Relaxed surfaces of WPt3 (C2/m)

Miller indices refer to the conventional cell with roughly a = 4.8 Å, b = 8.3 Å, c = 18.3 Å, beta = 95.0°. A slab's termination, or an adsorbate's site, needn't be the most stable one. Unless it was free, the lattice is the bulk crystal's, which may come from another functional.

A (001) slab (18 Pt and 6 W atoms), relaxed in r2SCAN:
24
Lattice="4.8106 0 0 -2.3898 4.175 0 0 0 30.5724" pbc="T T F"
Pt 1.961 0.676 7.341
Pt -0.388 2.038 7.341
Pt 2.035 3.51 7.351
W 0.396 0.683 9.486
Pt 2.79 2.079 9.691
Pt 0.418 3.454 9.691
Pt 3.664 0.715 11.889
W 1.239 2.137 11.903
Pt -1.199 3.535 11.889
W 2.008 3.463 14.122
Pt 1.98 0.712 14.157
Pt -0.366 2.072 14.157
W 0.413 0.712 16.45
Pt 2.787 2.103 16.415
Pt 0.441 3.463 16.415
Pt 3.62 0.64 18.684
W 1.182 2.038 18.669
Pt -1.243 3.46 18.684
Pt 2.003 0.721 20.881
Pt -0.369 2.096 20.881
W 2.025 3.492 21.087
Pt 0.386 0.665 23.222
Pt 2.809 2.137 23.231
Pt 0.46 3.499 23.231

A (001) slab with H added as an adsorbate (1 H, 54 Pt and 18 W atoms), relaxed in r2SCAN with the first 36 atoms held:
73
Lattice="-7.2004 4.175 0 -0.0309 -8.3499 0 0 0 30.5724" pbc="T T F"
Pt -0.419 -6.312 6.091
Pt -2.806 -4.84 6.101
Pt -5.27 -3.499 6.091
Pt -0.46 -3.499 6.091
Pt -2.809 -2.137 6.091
Pt -5.196 -0.665 6.101
Pt -0.386 -0.665 6.101
Pt -2.849 0.676 6.091
Pt -5.198 2.038 6.091
W -6.836 -3.492 8.236
W -2.025 -3.492 8.236
W -4.415 0.683 8.236
Pt -2.051 -6.271 8.441
Pt -4.424 -4.896 8.441
Pt -4.441 -2.096 8.441
Pt -6.813 -0.721 8.441
Pt -2.003 -0.721 8.441
Pt -6.831 2.079 8.441
Pt -1.177 -7.634 10.639
Pt -6.041 -4.815 10.639
Pt -1.23 -4.815 10.639
Pt -3.567 -3.46 10.639
Pt -3.62 -0.64 10.639
Pt -5.957 0.715 10.639
W -3.603 -6.213 10.653
W -5.992 -2.038 10.653
W -1.182 -2.038 10.653
Pt -0.397 -6.278 12.907
W -2.834 -4.887 12.872
Pt -5.251 -3.463 12.907
Pt -0.441 -3.463 12.907
Pt -2.787 -2.103 12.907
W -5.223 -0.712 12.872
W -0.413 -0.712 12.872
Pt -2.831 0.712 12.907
Pt -5.177 2.072 12.907
Pt -2.055 -6.247 15.162
Pt -4.403 -4.889 15.164
W -6.816 -3.46 15.194
W -2.008 -3.463 15.192
Pt -4.444 -2.073 15.163
Pt -6.79 -0.713 15.163
Pt -1.98 -0.713 15.166
W -4.395 0.712 15.196
Pt -6.837 2.102 15.167
Pt -1.276 -4.885 17.427
Pt -3.612 -3.531 17.432
W -6.045 -2.136 17.426
W -1.236 -2.129 17.431
Pt -3.661 -0.718 17.437
Pt -5.999 0.638 17.431
Pt -1.19 0.642 17.431
W -3.626 2.04 17.416
Pt -6.053 3.463 17.435
Pt -0.401 -6.26 19.631
Pt -5.236 -3.459 19.647
Pt -0.421 -3.464 19.629
Pt -2.805 0.716 19.635
Pt -5.18 2.089 19.625
Pt -2.793 -2.076 19.653
W -2.821 -4.872 19.816
W -5.211 -0.696 19.827
W -0.399 -0.702 19.815
Pt -2.042 -6.201 21.962
Pt -4.379 -4.859 21.976
Pt -6.826 -3.509 21.995
Pt -2.039 -3.519 21.966
Pt -4.427 -2.039 21.993
Pt -6.769 -0.678 21.986
Pt -1.972 -0.706 22.014
Pt -4.425 0.661 21.973
Pt -6.796 2.101 21.959
H -0.786 0.038 23.099

A (001) slab with H added as an adsorbate (1 H, 54 Pt and 18 W atoms), relaxed in r2SCAN with the first 36 atoms held:
73
Lattice="-7.2004 4.175 0 -0.0309 -8.3499 0 0 0 30.5724" pbc="T T F"
Pt -0.419 -6.312 6.091
Pt -2.806 -4.84 6.101
Pt -5.27 -3.499 6.091
Pt -0.46 -3.499 6.091
Pt -2.809 -2.137 6.091
Pt -5.196 -0.665 6.101
Pt -0.386 -0.665 6.101
Pt -2.849 0.676 6.091
Pt -5.198 2.038 6.091
W -6.836 -3.492 8.236
W -2.025 -3.492 8.236
W -4.415 0.683 8.236
Pt -2.051 -6.271 8.441
Pt -4.424 -4.896 8.441
Pt -4.441 -2.096 8.441
Pt -6.813 -0.721 8.441
Pt -2.003 -0.721 8.441
Pt -6.831 2.079 8.441
Pt -1.177 -7.634 10.639
Pt -6.041 -4.815 10.639
Pt -1.23 -4.815 10.639
Pt -3.567 -3.46 10.639
Pt -3.62 -0.64 10.639
Pt -5.957 0.715 10.639
W -3.603 -6.213 10.653
W -5.992 -2.038 10.653
W -1.182 -2.038 10.653
Pt -0.397 -6.278 12.907
W -2.834 -4.887 12.872
Pt -5.251 -3.463 12.907
Pt -0.441 -3.463 12.907
Pt -2.787 -2.103 12.907
W -5.223 -0.712 12.872
W -0.413 -0.712 12.872
Pt -2.831 0.712 12.907
Pt -5.177 2.072 12.907
Pt -2.055 -6.248 15.164
Pt -4.402 -4.888 15.164
W -6.816 -3.459 15.197
W -2.006 -3.46 15.196
Pt -4.444 -2.072 15.164
Pt -6.791 -0.711 15.164
Pt -1.98 -0.713 15.168
W -4.396 0.714 15.199
Pt -6.835 2.102 15.168
Pt -1.274 -4.888 17.431
Pt -3.61 -3.534 17.431
W -6.047 -2.132 17.429
W -1.234 -2.129 17.436
Pt -3.664 -0.716 17.437
Pt -6.002 0.639 17.437
Pt -1.189 0.641 17.437
W -3.627 2.041 17.42
Pt -6.053 3.461 17.437
Pt -0.403 -6.261 19.639
Pt -5.234 -3.46 19.639
Pt -0.419 -3.461 19.642
Pt -2.796 -2.083 19.642
Pt -2.81 0.714 19.637
Pt -5.185 2.091 19.637
W -2.825 -4.871 19.819
W -5.215 -0.697 19.828
W -0.407 -0.701 19.812
Pt -2.042 -6.214 21.975
Pt -4.378 -4.859 21.975
Pt -6.838 -3.497 21.989
Pt -2.045 -3.527 21.969
Pt -4.428 -2.043 21.993
Pt -6.773 -0.683 21.993
Pt -1.988 -0.693 22.004
Pt -4.429 0.658 21.978
Pt -6.814 2.106 22.004
H -0.347 -0.598 23.002

A (001) slab with OH added as an adsorbate (1 H, 1 O, 54 Pt and 18 W atoms), relaxed in r2SCAN with the first 36 atoms held:
74
Lattice="-7.2004 4.175 0 -0.0309 -8.3499 0 0 0 30.5724" pbc="T T F"
Pt -0.419 -6.312 6.091
Pt -2.806 -4.84 6.101
Pt -5.27 -3.499 6.091
Pt -0.46 -3.499 6.091
Pt -2.809 -2.137 6.091
Pt -5.196 -0.665 6.101
Pt -0.386 -0.665 6.101
Pt -2.849 0.676 6.091
Pt -5.198 2.038 6.091
W -6.836 -3.492 8.236
W -2.025 -3.492 8.236
W -4.415 0.683 8.236
Pt -2.051 -6.271 8.441
Pt -4.424 -4.896 8.441
Pt -4.441 -2.096 8.441
Pt -6.813 -0.721 8.441
Pt -2.003 -0.721 8.441
Pt -6.831 2.079 8.441
Pt -1.177 -7.634 10.639
Pt -6.041 -4.815 10.639
Pt -1.23 -4.815 10.639
Pt -3.567 -3.46 10.639
Pt -3.62 -0.64 10.639
Pt -5.957 0.715 10.639
W -3.603 -6.213 10.653
W -5.992 -2.038 10.653
W -1.182 -2.038 10.653
Pt -0.397 -6.278 12.907
W -2.834 -4.887 12.872
Pt -5.251 -3.463 12.907
Pt -0.441 -3.463 12.907
Pt -2.787 -2.103 12.907
W -5.223 -0.712 12.872
W -0.413 -0.712 12.872
Pt -2.831 0.712 12.907
Pt -5.177 2.072 12.907
Pt -2.056 -6.247 15.163
Pt -4.4 -4.888 15.161
W -6.818 -3.461 15.194
W -2.003 -3.456 15.196
Pt -4.444 -2.07 15.161
Pt -6.789 -0.709 15.164
Pt -1.98 -0.714 15.169
W -4.397 0.714 15.194
Pt -6.834 2.102 15.168
Pt -1.274 -4.892 17.433
Pt -3.612 -3.535 17.428
W -6.048 -2.137 17.416
W -1.238 -2.143 17.445
Pt -3.67 -0.715 17.434
Pt -6.01 0.635 17.446
Pt -1.191 0.638 17.431
W -3.629 2.043 17.424
Pt -6.055 3.459 17.43
Pt -0.396 -6.258 19.625
Pt -5.224 -3.463 19.624
Pt -2.809 0.723 19.627
Pt -5.191 2.087 19.628
Pt -0.446 -3.466 19.684
Pt -2.794 -2.08 19.65
W -2.825 -4.874 19.802
W -5.203 -0.695 19.816
W -0.397 -0.686 19.821
Pt -2.014 -6.22 21.958
Pt -4.374 -4.858 21.954
Pt -6.821 -3.487 21.972
Pt -1.983 -3.459 21.988
Pt -4.413 -2.02 21.96
Pt -6.747 -0.666 21.976
Pt -1.937 -0.637 21.982
Pt -4.41 0.674 21.969
Pt -6.775 2.17 21.992
O -2.343 -3.407 23.952
H -2.046 -4.245 24.328

A (001) slab with OH added as an adsorbate (1 H, 1 O, 54 Pt and 18 W atoms), relaxed in r2SCAN with the first 36 atoms held:
74
Lattice="-7.2004 4.175 0 -0.0309 -8.3499 0 0 0 30.5724" pbc="T T F"
Pt -0.419 -6.312 6.091
Pt -2.806 -4.84 6.101
Pt -5.27 -3.499 6.091
Pt -0.46 -3.499 6.091
Pt -2.809 -2.137 6.091
Pt -5.196 -0.665 6.101
Pt -0.386 -0.665 6.101
Pt -2.849 0.676 6.091
Pt -5.198 2.038 6.091
W -6.836 -3.492 8.236
W -2.025 -3.492 8.236
W -4.415 0.683 8.236
Pt -2.051 -6.271 8.441
Pt -4.424 -4.896 8.441
Pt -4.441 -2.096 8.441
Pt -6.813 -0.721 8.441
Pt -2.003 -0.721 8.441
Pt -6.831 2.079 8.441
Pt -1.177 -7.634 10.639
Pt -6.041 -4.815 10.639
Pt -1.23 -4.815 10.639
Pt -3.567 -3.46 10.639
Pt -3.62 -0.64 10.639
Pt -5.957 0.715 10.639
W -3.603 -6.213 10.653
W -5.992 -2.038 10.653
W -1.182 -2.038 10.653
Pt -0.397 -6.278 12.907
W -2.834 -4.887 12.872
Pt -5.251 -3.463 12.907
Pt -0.441 -3.463 12.907
Pt -2.787 -2.103 12.907
W -5.223 -0.712 12.872
W -0.413 -0.712 12.872
Pt -2.831 0.712 12.907
Pt -5.177 2.072 12.907
Pt -2.056 -6.244 15.158
Pt -4.398 -4.879 15.169
W -6.812 -3.456 15.193
W -2.009 -3.46 15.19
Pt -4.44 -2.07 15.17
Pt -6.789 -0.714 15.166
Pt -1.979 -0.711 15.163
W -4.395 0.715 15.198
Pt -6.835 2.102 15.168
Pt -1.284 -4.883 17.424
W -6.043 -2.136 17.434
W -1.239 -2.128 17.435
Pt -3.662 -0.71 17.441
Pt -6.001 0.638 17.431
Pt -1.186 0.644 17.424
W -3.626 2.043 17.413
Pt -6.045 3.47 17.429
Pt -3.614 -3.51 17.474
Pt -0.407 -6.255 19.628
Pt -0.423 -3.473 19.625
Pt -2.808 0.711 19.628
Pt -5.178 2.084 19.616
Pt -5.257 -3.466 19.69
Pt -2.789 -2.065 19.695
W -2.822 -4.885 19.809
W -5.213 -0.697 19.836
W -0.401 -0.718 19.75
Pt -2.047 -6.212 21.918
Pt -6.774 2.057 21.929
Pt -4.37 -4.884 21.981
Pt -6.814 -3.551 21.959
Pt -2.033 -3.552 21.973
Pt -4.423 -2.061 22.011
Pt -1.942 -0.764 21.967
Pt -6.764 -0.703 21.987
Pt -4.413 0.639 21.976
O -0.913 0.227 23.656
H -0.495 -0.474 24.171
